Relaxed structures: amorphous As25Se54Te21

A learned potential made each cell by melting and quenching, and DFT then relaxed it at 0 K.

A cell of the glass, with its volume free (As24Se52Te20), relaxed in r2SCAN+rVV10:
96
Lattice="14.3015 0 0 0 14.3015 0 0 0 14.3015" pbc="T T T"
As 6.783 12.453 0.073
As 12.601 0.495 0.229
Se 4.031 9.167 0.326
As 1.853 10.573 0.382
As 14.213 5.145 0.454
Se 12.478 12.535 1.031
Se 5.115 5.756 1.06
Se 0.255 8.96 1.094
Se 8.826 12.019 1.325
Se 8.924 8.433 1.423
Se 5.205 11.614 1.647
Te 3.205 3.46 1.713
Te 3.629 13.791 1.919
Te 1.251 1.351 2.07
Se 13.07 4.1 2.303
As 8.315 6.44 2.684
Te 1.867 11.814 2.71
As 12.273 6.401 2.808
Te 11.6 9.611 2.775
As 8.003 10.26 2.796
As 5.331 8.448 3.285
As 13.096 13.146 3.293
Se 10.77 1.539 3.455
Se 3.345 7.058 3.502
As 6.012 2.034 3.779
Se 4.06 3.406 4.122
Se 10.264 5.873 4.056
Se 13.297 10.901 4.202
Se 10.827 13.623 4.165
Se 0.441 1.914 4.428
Se 9.776 10.377 4.447
Se 7.178 7.503 4.577
Se 7.777 3.444 4.652
Te 7.477 13.25 4.704
Se 13.645 6.582 4.773
As 2.377 8.786 4.842
Se 4.533 9.956 5.041
As 2.186 0.61 5.435
Se 11.364 2.732 5.482
Se 5.593 0.479 5.586
As 6.577 4.877 6.199
Se 1.23 12.76 6.205
Te 11.945 7.758 6.446
Te 7.554 11.57 6.778
As 11.752 0.818 6.853
Se 2.37 7.45 6.88
Se 8.461 5.937 7.303
Se 9.372 0.914 7.467
Te 0.222 3.477 7.48
Se 2.108 1.759 7.587
Se 6.032 3.149 7.84
As 0.693 9.121 7.903
Te 4.638 8.661 8.023
Te 12.496 11.295 8.229
Se 0.347 13.152 8.343
Te 3.897 4.346 8.43
Se 13.474 7.28 8.38
Se 10.349 9.541 8.442
Se 12.537 2.389 8.612
Se 4.282 12.612 8.721
Te 8.674 13.246 8.835
As 9.088 4.204 8.89
As 4.686 0.574 9.562
Se 6.236 10.274 9.648
Te 4.648 6.588 9.996
Se 1.751 9.503 9.967
Se 10.721 5.516 10.171
As 2.428 12.49 10.353
Se 11.794 12.461 10.433
Se 7.614 8.455 10.46
Se 7.433 4.52 10.642
As 9.499 10.048 10.624
Te 1.686 6.366 10.68
Se 2.722 0.608 10.972
Te 0.655 3.862 11.099
Se 6.452 0.635 11.245
Te 13.367 8.956 11.339
As 8.945 6.234 11.616
Se 10.74 2.429 11.975
As 4.962 10.019 12.087
Te 13.835 12.116 12.051
Se 4.244 3.566 12.376
Se 3.952 12.114 12.433
Te 10.783 8.668 12.506
Se 14.201 0.263 12.706
As 5.066 1.396 13.088
Se 7.106 10.408 13.131
Te 10.319 0.249 13.244
Se 0.488 7.935 13.244
As 6.255 4.59 13.311
Se 12.351 5.526 13.281
Se 0.86 3.218 13.591
Se 9.055 5.307 13.944
Se 3.597 6.872 13.913
As 10.914 3.744 13.999
Se 7.016 2.527 14.171

A cell of the glass, with its volume free (As26Se56Te22), relaxed in r2SCAN+rVV10:
104
Lattice="14.7431 0 0 0 14.7431 0 0 0 14.7431" pbc="T T T"
Te 2.128 1.636 0.142
As 7.493 2.216 0.346
Se 5.309 7.945 0.251
As 7.374 9.02 0.467
As 1.072 13.965 0.481
Se 12.495 7.008 0.916
As 8.886 6.46 1.111
Te 11.005 4.934 1.378
Se 0.519 10.92 1.462
Te 8.809 13.724 1.505
Se 3.766 4.807 1.642
Se 5.598 1.791 1.793
As 1.956 6.486 2.041
Se 13.362 2.537 2.114
Te 1.146 3.332 2.139
Se 7.635 4.716 2.266
Se 9.678 1.07 2.526
Se 3.122 8.483 2.724
Se 10.458 10.762 2.677
Se 7.113 9.612 2.859
As 3.454 14.099 3.144
Se 6.881 13.34 3.196
Te 5.471 5.525 3.441
Te 0.775 9.158 3.481
Se 1.114 0.076 3.567
Se 9.186 8.985 3.672
As 6.691 0.971 3.766
Se 12.744 13.084 3.769
As 12.546 10.706 3.916
Se 12.087 7.175 4.229
Se 3.449 11.917 4.218
As 0.357 12.689 4.325
Te 10.945 3.49 4.393
Se 4.499 0.647 4.851
Te 13.539 5.218 5.193
Se 2.931 5.506 5.32
Se 11.979 1.319 5.487
Se 8.863 4.164 5.728
Te 5.649 8.148 5.884
Te 0.868 7.113 6.028
Te 0.8 2.781 6.174
Se 11.861 10.583 6.216
Se 9.223 13.227 6.163
Se 6.288 11.711 6.309
As 3.97 12.356 6.56
Te 12.531 8.13 6.652
Se 0.567 13.321 6.686
As 2.88 10.05 6.799
Se 5.859 4.54 7.121
As 4.221 6.293 7.195
Se 7.187 0.783 7.271
Se 13.292 2.004 7.275
Se 9.129 8.582 7.387
Te 11.228 13.859 7.606
Te 0.564 11.009 7.729
Te 9.783 5.371 7.805
As 7.487 13.208 7.855
As 6.813 9.059 8.065
Se 1.72 3.193 8.467
As 2.482 0.882 8.92
Se 5.733 1.704 8.904
Se 3.572 9.153 8.907
Se 10.693 3.281 8.996
As 6.634 4.885 9.386
Te 10.775 11.863 9.519
Se 0.45 14.522 9.687
Se 6.6 7.33 9.78
Te 9.818 8.122 9.834
Te 12.534 8.934 9.8
Se 4.209 12.63 9.826
Se 13.158 6.397 10.053
As 0.83 6.688 10.188
Se 4.492 4.568 10.518
As 2.559 10.73 10.458
Se 8.894 0.519 10.72
As 9.279 2.935 10.942
Se 7.37 10.958 10.979
Te 6.394 0.418 11.056
Se 3.033 1.567 11.163
Se 0.833 8.67 11.443
Te 11.913 13.547 11.411
Se 0.987 4.802 11.767
As 0.952 0.564 11.93
Se 11.443 2.84 11.947
As 5.359 12.043 11.872
Te 4.71 6.438 12.292
Se 3.933 10.129 12.342
Se 13.367 11.669 12.34
As 8.707 11.636 12.89
Se 2.002 13.432 13.03
Se 6.143 2.958 13.227
Se 10.191 9.713 13.166
Se 12.745 6.685 13.257
Se 8.368 5.971 13.523
As 0.011 5.439 13.843
Se 10.983 1.864 14.097
As 6.136 5.302 14.143
As 11.919 11.114 14.172
Se 7.615 14.691 14.17
As 13.368 1.984 14.511
Se 1.613 7.181 14.493
Te 14.007 9.449 14.55
Se 6.953 11.362 14.589
Se 13.458 14.351 14.655

A cell of the glass, with its volume free (As24Se52Te20), relaxed in r2SCAN+rVV10:
96
Lattice="14.4365 0 0 0 14.4365 0 0 0 14.4365" pbc="T T T"
Te 7.307 8.427 0.312
As 10.287 13.926 0.273
As 14.188 0.319 0.473
Se 8.458 1.058 0.465
Se 0.155 2.688 0.614
Te 10.16 5.383 1.006
Se 3.375 3.978 1.202
As 5.068 7.402 1.192
Te 11.311 8.801 1.319
Se 11.932 11.295 1.446
Te 1.218 7.14 1.579
Se 4.206 9.582 1.628
Se 5.65 3.868 1.794
As 9.763 12.179 1.983
Se 5.37 1.585 2.517
Se 3.691 13.218 2.747
Se 14.296 13.92 2.725
As 7.622 0.689 2.751
Se 2.064 5.114 2.881
Se 8.368 6.487 2.98
Se 1.093 10.735 2.959
As 2.477 8.782 3.221
Se 12.587 7.841 3.259
Se 6.773 12.163 3.454
Se 8.4 2.84 3.563
As 1.946 0.248 3.656
Se 11.509 4.67 3.664
Te 5.879 6.63 3.805
As 10.751 2.379 3.927
Se 10.26 13.602 3.895
Te 6.696 9.444 4.091
As 4.954 12.952 4.771
As 9.751 5.904 4.961
Se 0.016 5.836 5.116
Se 11.074 7.908 5.101
As 0.825 11.148 5.331
Se 12.874 11.422 5.315
Se 1.595 13.495 5.7
Te 8.75 12.692 5.802
Te 4.514 10.545 5.949
As 3.763 4.025 6.113
Te 0.837 7.857 6.221
As 6.274 1.758 6.344
Te 0.494 2.669 6.341
Se 6.216 4.175 6.254
Te 9.769 2.447 6.371
Te 8.292 8.532 6.403
Se 3.869 1.689 6.761
Te 3.56 7.402 6.856
Se 12.568 10.291 7.347
Se 10.562 13.558 7.443
Te 13.067 4.272 7.588
Se 3.175 11.746 7.912
Se 3.084 5.24 8.127
Se 6.599 7.602 8.077
Se 11.589 2.283 8.184
Se 0.772 1.155 8.428
Se 7.079 1.583 8.635
Se 10.564 8.07 8.709
As 11.187 11.697 8.797
As 5.765 14.037 9
Te 6.629 9.899 9.37
As 3.953 10.077 9.471
Te 13.273 6.965 9.942
Se 12.681 13.337 9.855
Se 1.478 2.642 10.059
As 3.945 2.617 10.091
Se 9.736 5.073 10.086
Te 0.397 12.052 10.246
Se 7.346 12.718 10.293
As 9.197 7.428 10.535
Te 2.088 7.672 10.657
Se 4.29 0.326 10.769
Se 5.74 6.262 11.113
As 12.385 9.209 11.085
Se 3.581 11.534 11.315
Te 10.275 1.588 11.663
Se 0.417 6.024 11.747
Se 12.673 2.383 11.835
Se 6.94 2.941 11.845
As 9.133 3.956 12.096
Se 4.154 7.664 12.17
Se 3.499 3.464 12.33
Se 10.626 8.208 12.366
As 7.548 13.861 12.443
As 14.033 11.769 12.754
As 5.553 4.619 12.873
Te 5.417 10.581 12.893
Se 9.475 12.488 12.898
Se 13.884 9.385 13.012
Se 8.27 6.229 13.732
Se 5.93 12.813 13.962
Se 1.903 14.229 13.986
Se 12.383 5.384 14.066
Se 1.6 11.905 14.112
As 12.362 2.989 14.168

A cell of the glass, with its volume free (As26Se56Te22), relaxed in r2SCAN+rVV10:
104
Lattice="14.73 0 0 0 14.73 0 0 0 14.73" pbc="T T T"
Se 14.229 11.336 0.076
Se 13.797 6.384 0.196
Te 5.734 4.402 0.436
Se 12.697 0.353 0.501
As 11.596 5.625 0.71
Se 3.328 10.069 0.754
Se 3.138 3.782 1.182
Se 6.307 12.437 1.538
Te 0.999 12.768 1.593
Te 1.973 1.565 1.824
Te 5.019 6.667 1.817
Se 9.006 10.211 1.773
As 10.517 2.559 2.147
Te 8.717 7.653 2.062
As 12.087 14.007 2.623
Se 11.055 6.952 2.71
As 4.557 13.65 2.703
Se 9.922 0.299 2.87
Se 6.148 0.717 2.889
Se 8.49 3.633 2.905
Te 14.345 9.123 2.932
Se 0.352 4.229 3.023
Se 1.877 7.926 2.988
Se 5.863 9.452 3.475
As 4.897 2.588 3.836
Se 13.526 0.816 3.868
As 3.702 10.432 4.103
Te 0.105 11.586 4.066
Se 2.847 1.465 4.355
Se 11.026 9.897 4.436
Se 14.177 5.75 4.673
Se 4.536 12.585 4.94
As 7.91 12.041 4.993
Se 10.413 12.081 5.025
Se 11.506 3.96 5.087
As 9.142 3.564 5.296
As 1.068 4.046 5.293
As 1.753 7.589 5.384
Se 3.017 5.497 5.521
Te 7.224 9.585 5.631
Te 12.282 1.672 5.942
Se 8.834 5.873 5.95
Te 6.309 6.004 5.861
Se 5.861 2.541 6.062
Se 3.413 9.281 6.184
Se 14.254 9.923 6.422
Se 9.058 0.082 6.707
As 11.796 9.618 6.69
Se 13.731 13.474 6.819
Se 11.83 7.235 6.954
Se 7.64 12.989 7.225
Te 4.674 0.668 7.305
Te 0.875 0.35 7.703
Se 9.127 9.404 8.22
As 13.9 11.505 8.236
As 5.541 5.304 8.326
Se 14.235 4.377 8.398
Te 3.026 2.448 8.663
Se 1.501 11.245 8.688
Se 11.016 2.615 8.78
Se 7.22 3.589 8.837
As 0.052 6.64 9.042
As 10.429 7.57 8.959
Te 9.629 0.672 9.159
Se 4.094 12.692 9.165
Se 6.562 7.28 9.261
Se 14.034 1.049 9.647
Se 10.33 12.298 9.762
Se 6.776 10.863 9.913
Se 11.998 8.983 10.182
As 1.939 13.044 10.241
Se 2.096 6.103 10.291
As 0.229 3.158 10.364
Te 6.046 13.197 10.745
Se 3.961 1.432 10.83
As 8.915 10.537 10.908
Te 13.142 6.912 11.101
As 6.889 3.728 11.225
Se 13.579 12.024 11.222
Se 4.058 9.059 11.312
As 5.503 7.115 11.404
Se 8.956 4.901 11.549
Se 7.591 1.451 11.774
As 1.9 8.029 11.751
Se 13.135 3.621 11.93
As 11.378 12.756 11.875
Se 11.444 0.452 11.981
Se 2.098 11.774 12.316
Te 7.4 8.295 12.843
Te 3.091 2.639 13.04
Se 8.312 11.89 12.972
As 0.083 12.925 13.103
Se 1.06 1.275 13.557
As 8.467 5.992 13.636
Se 10.666 6.968 13.686
Se 4.433 0.481 13.857
Se 2.297 6.883 13.865
Te 14.5 3.952 14.079
As 10.517 0.231 14.243
Te 6.829 1.313 14.236
Te 4.765 11.857 14.331
As 4.296 8.117 14.421
Se 9.807 2.55 14.51
Te 10.241 11.112 14.476

A cell of the glass, with its volume free (As24Se52Te20), relaxed in r2SCAN+rVV10:
96
Lattice="14.2419 0 0 0 14.2419 0 0 0 14.2419" pbc="T T T"
As 8.451 3.999 0.09
Se 7.267 1.931 0.478
Te 11.469 13.127 0.617
As 14.235 10.957 0.7
Te 6.394 11.854 0.68
Se 3.636 6.652 0.775
As 0.822 13.798 1.032
Se 8.832 7.403 1.11
As 9.697 9.671 1.114
Se 12.695 5.097 1.471
Se 5.493 2.959 1.706
Te 4.861 8.648 1.75
Te 9.051 12.979 2.148
Te 1.112 2.509 2.342
Se 11.618 1.693 2.421
Se 0.096 6.586 2.562
Se 13.601 10.15 2.924
As 10.255 6.89 3.018
Se 3.127 11.83 2.97
Se 8.87 10.59 3.195
Se 9.622 4.594 3.281
As 3.547 14.206 3.317
As 11.927 3.9 3.447
Te 3.033 4.18 3.509
Se 5.936 13.985 3.664
As 6.37 2.134 3.81
Se 6.504 6.576 3.803
Se 13.726 12.21 4.064
As 11.245 0.384 4.43
Te 8.539 7.832 4.82
Te 0.214 5.874 4.971
Se 2.902 8.553 5.014
As 1.763 11.866 5.005
Se 4.344 2.706 5.111
Se 9.504 1.795 5.258
As 5.112 9.492 5.369
Se 2.395 14.149 5.462
Se 13.222 1.264 5.582
As 5.428 6.008 5.92
Te 12.127 7.081 5.883
Se 10.828 10.448 6.141
Se 8.223 12.603 6.078
Se 7.424 4.779 6.494
Se 4.569 11.38 6.744
Se 5.937 8.06 7.131
As 8.787 0.495 7.178
Se 6.486 1.253 7.16
Te 13.05 9.806 7.316
As 12.769 3.968 7.399
Te 2.167 8.382 7.462
Te 10.368 5.038 7.605
Te 13.903 12.572 7.602
Se 12.427 1.594 7.834
As 9.223 11.239 7.823
As 2.842 10.819 8.332
As 6.926 3.335 8.367
Te 3.463 5.233 8.463
Se 1.338 1.828 8.751
Se 9.256 2.997 8.899
Se 10.596 12.717 9.123
Te 3.746 2.559 9.195
Se 6.555 12.715 9.247
Se 13.654 5.027 9.421
Se 10.717 7.973 9.518
Te 6.495 10.234 9.883
As 12.304 9.852 10.018
Se 13.721 12.614 10.193
Se 6.47 7.006 10.311
Se 4.008 10.147 10.399
As 0.372 3.123 10.572
Se 0.076 8.631 10.574
Se 2.74 6.19 10.707
Se 12.469 2.015 10.82
Se 4.059 14.041 10.763
Se 7.724 1.299 11.076
Se 1.488 12.097 11.096
Te 9.584 11.802 11.407
As 6.393 13.606 11.473
Te 11.621 4.256 11.806
Se 10.236 7.581 11.809
As 4.603 7.249 11.868
Se 7.841 4.468 12.012
As 2.274 0.537 12.264
As 7.862 6.858 12.318
Te 9.7 0.033 12.658
As 13.66 8.264 12.893
Se 3.307 2.667 12.989
Se 12.44 10.382 13.389
Se 13.775 0.39 13.577
Se 5.246 5.608 13.595
Se 8.045 10.386 13.644
Se 10.693 3.075 13.948
Te 1.286 3.71 14.09
Se 1.307 9.073 14.148
Se 4.402 10.359 14.113
Se 2.92 13.457 14.166

A cell of the glass, with its volume free (As26Se56Te22), relaxed in r2SCAN+rVV10:
104
Lattice="14.6307 0 0 0 14.6307 0 0 0 14.6307" pbc="T T T"
Se 6.121 9.442 0.473
As 0.4 10.656 0.465
Se 12.734 11.415 0.472
Te 7.809 2.422 0.565
As 0.179 2.548 0.888
Te 10.477 9.18 0.921
Se 9.079 7.049 1.017
Te 11.915 3.928 1.25
As 12.553 13.745 1.238
Te 14.155 7.36 1.551
As 2.677 5.202 1.703
As 6.79 7.5 1.681
Te 9.371 11.947 2
As 6.341 10.777 2.594
Se 5.321 14.265 2.633
Se 8.74 14.423 2.551
Se 14.46 14.361 2.559
Se 1.745 7.199 2.731
Se 1.405 3.446 2.765
Te 1.892 12.467 2.843
Se 7.558 3.606 2.852
As 5.168 3.08 3.073
Se 3.737 10.436 3.132
Se 4.368 5.371 3.396
Se 7.092 8.795 3.73
As 12.927 10.704 3.739
Se 11.223 12.49 3.934
Se 11.053 2.189 4.032
Se 11.432 8.853 3.951
Se 12.958 5.223 4.177
Te 3.292 14.522 4.158
As 7.088 14.41 4.312
As 10.532 4.572 4.359
Te 13.394 2.23 5.051
Se 7.082 12.112 5.067
Se 5.146 2.289 5.304
Te 3.392 9.96 5.641
Se 0.931 9.179 5.711
Se 6.613 5.518 5.819
Te 9.598 10.082 5.774
Te 13.332 14.158 5.826
Se 13.825 10.742 6.061
Te 13.407 6.418 6.391
As 3.679 4.317 6.549
Se 1.739 2.774 6.616
Se 10.18 4.524 6.647
Se 9.63 7.638 6.585
Te 9.483 0.339 6.866
Te 4.804 12.774 6.993
As 7.333 7.325 7.381
As 7.096 3.872 7.519
Se 2.398 13.643 7.711
Se 2.442 6.273 7.759
Te 12.799 4.152 7.889
Te 7.811 11.077 7.859
As 11.673 13.937 7.866
Se 5.948 0.205 8.124
Se 4.845 3.572 8.525
As 0.746 3.49 8.658
Se 7.882 5.666 9.027
As 8.13 14.196 9.031
Se 4.179 9.135 9.093
As 1.97 11.72 9.088
Se 14.612 1.206 9.214
Te 0.041 8.279 9.196
Se 12.237 1.232 9.268
As 4.243 6.68 9.27
Se 14.269 12.211 9.552
Se 8.063 9.248 9.7
As 11.502 6.333 9.934
Se 11.407 9.949 9.874
Se 8.452 1.799 9.963
As 5.885 9.69 10.716
As 13.614 10.171 10.741
Se 11.109 4.146 10.843
Se 13.778 6.531 10.813
Se 3.132 1.772 10.897
Se 3.28 12.754 10.871
Se 2.761 6.33 11.158
Te 10.472 11.569 11.714
Se 6.095 14.327 11.721
Se 5.899 3.958 11.781
Se 10.206 7.308 11.785
Se 6.151 7.557 11.848
As 1.105 0.984 11.939
Se 14.469 3.07 12.096
As 7.857 1.248 12.261
As 3.578 3.568 12.453
As 3.069 11.118 12.63
As 10.094 5.15 12.818
Se 4.076 7.387 12.892
Se 9.478 14.276 12.929
Se 0.897 12.01 13.179
Se 9.143 10.173 13.325
Te 6.632 12.528 13.476
Se 13.056 0.204 13.758
Se 0.77 4.258 13.912
Se 12.098 5.681 14.042
Se 0.081 8.547 13.98
Te 6.498 4.694 14.141
Te 10.936 1.657 14.266
Se 4.239 12.371 14.361
Te 2.07 0.743 14.525
Se 4.099 2.234 14.492
